Relaxed crystal structures

ZnTa2O6 (P42/mnm), relaxed in r2SCAN+rVV10:
{"group": "P4_2/mnm", "cell": {"a": 4.724, "c": 9.177}, "sites": [["Zn", "2a", 0, 0, 0], ["Ta", "4e", 0, 0, 0.3322], ["O", "4f", 0.3101, 0.3101, 0], ["O", "8j", 0.2959, 0.2959, 0.3235]]}
